Relaxed crystal structures

Sr2V2O7 (C2/m), relaxed in r2SCAN:
{"group": "C2/m", "cell": {"a": 7.605, "b": 9.711, "c": 4.994, "beta": 101.3}, "sites": [["Sr", "4g", 0, 0.3012, 0], ["V", "4i", 0.2186, 0, 0.4168], ["O", "2c", 0, 0, 0.5], ["O", "4i", 0.3716, 0, 0.7096], ["O", "8j", 0.2408, 0.143, 0.233]]}

SrV2O6 (Cmc21), relaxed in r2SCAN:
{"group": "Cmc2_1", "cell": {"a": 3.649, "b": 16.639, "c": 9.094}, "sites": [["Sr", "4a", 0, 0.6239, 0.959], ["V", "4a", 0, 0.9369, 0.0868], ["V", "4a", 0, 0.3253, 0.8992], ["O", "4a", 0, 0.036, 0.0673], ["O", "4a", 0, 0.9138, 0.2629], ["O", "4a", 0, 0.2286, 0.9461], ["O", "4a", 0, 0.3326, 0.7218], ["O", "4a", 0, 0.4201, 0.036], ["O", "4a", 0, 0.8496, 0.9419]]}

SrV2O6 (C2/m), relaxed in r2SCAN:
{"group": "C2/m", "cell": {"a": 15.888, "b": 3.656, "c": 9.418, "beta": 108.68}, "sites": [["Sr", "4i", 0.3682, 0, 0.2769], ["V", "4i", 0.0948, 0, 0.3478], ["V", "4i", 0.6618, 0, 0.1397], ["O", "4i", 0.9867, 0, 0.3234], ["O", "4i", 0.1484, 0, 0.5294], ["O", "4i", 0.5984, 0, 0.9672], ["O", "4i", 0.7675, 0, 0.1443], ["O", "4i", 0.6054, 0, 0.301], ["O", "4i", 0.1609, 0, 0.2019]]}

SrV2O6 (C2/c), relaxed in r2SCAN:
{"group": "C2/c", "cell": {"a": 10.835, "b": 10.488, "c": 5.916, "beta": 109.04}, "sites": [["Sr", "4e", 0, 0.8771, 0.25], ["V", "8f", 0.2991, 0.0736, 0.2694], ["O", "8f", 0.1368, 0.0596, 0.1652], ["O", "8f", 0.3406, 0.2242, 0.2989], ["O", "8f", 0.3596, 0.0062, 0.05]]}

SrV2O6 (C2/m), relaxed in r2SCAN:
{"group": "C2/m", "cell": {"a": 14.473, "b": 3.568, "c": 5.386, "beta": 91.65}, "sites": [["Sr", "2a", 0, 0, 0], ["V", "4i", 0.3392, 0, 0.484], ["O", "4i", 0.1996, 0, 0.4907], ["O", "4i", 0.3908, 0, 0.2157], ["O", "4i", 0.419, 0, 0.7096]]}

CaV2O6 (Cm), no spin, relaxed in r2SCAN:
{"group": "Cm", "cell": {"a": 15.02, "b": 3.522, "c": 4.894, "beta": 108.23}, "sites": [["Ca", "2a", 0.7043, 0, 0.569], ["V", "2a", 0.0773, 0, 0.9807], ["V", "2a", 0.4104, 0, 0.0357], ["O", "2a", 0.0983, 0, 0.67], ["O", "2a", 0.4085, 0, 0.3589], ["O", "2a", 0.183, 0, 0.2305], ["O", "2a", 0.298, 0, 0.8175], ["O", "2a", 0.5516, 0, 1.0567], ["O", "2a", 0.9424, 0, -0.0387]]}

SrV2O6 (C2/m), no spin, relaxed in r2SCAN:
{"group": "C2/m", "cell": {"a": 15.885, "b": 3.657, "c": 9.419, "beta": 108.67}, "sites": [["Sr", "4i", 0.8682, 0, 0.2768], ["V", "4i", 0.8382, 0, 0.8603], ["V", "4i", 0.4051, 0, 0.6521], ["O", "4i", 0.9017, 0, 0.0328], ["O", "4i", 0.7325, 0, 0.8558], ["O", "4i", 0.5132, 0, 0.6766], ["O", "4i", 0.3516, 0, 0.4704], ["O", "4i", 0.3392, 0, 0.7981], ["O", "4i", 0.8944, 0, 0.6987]]}
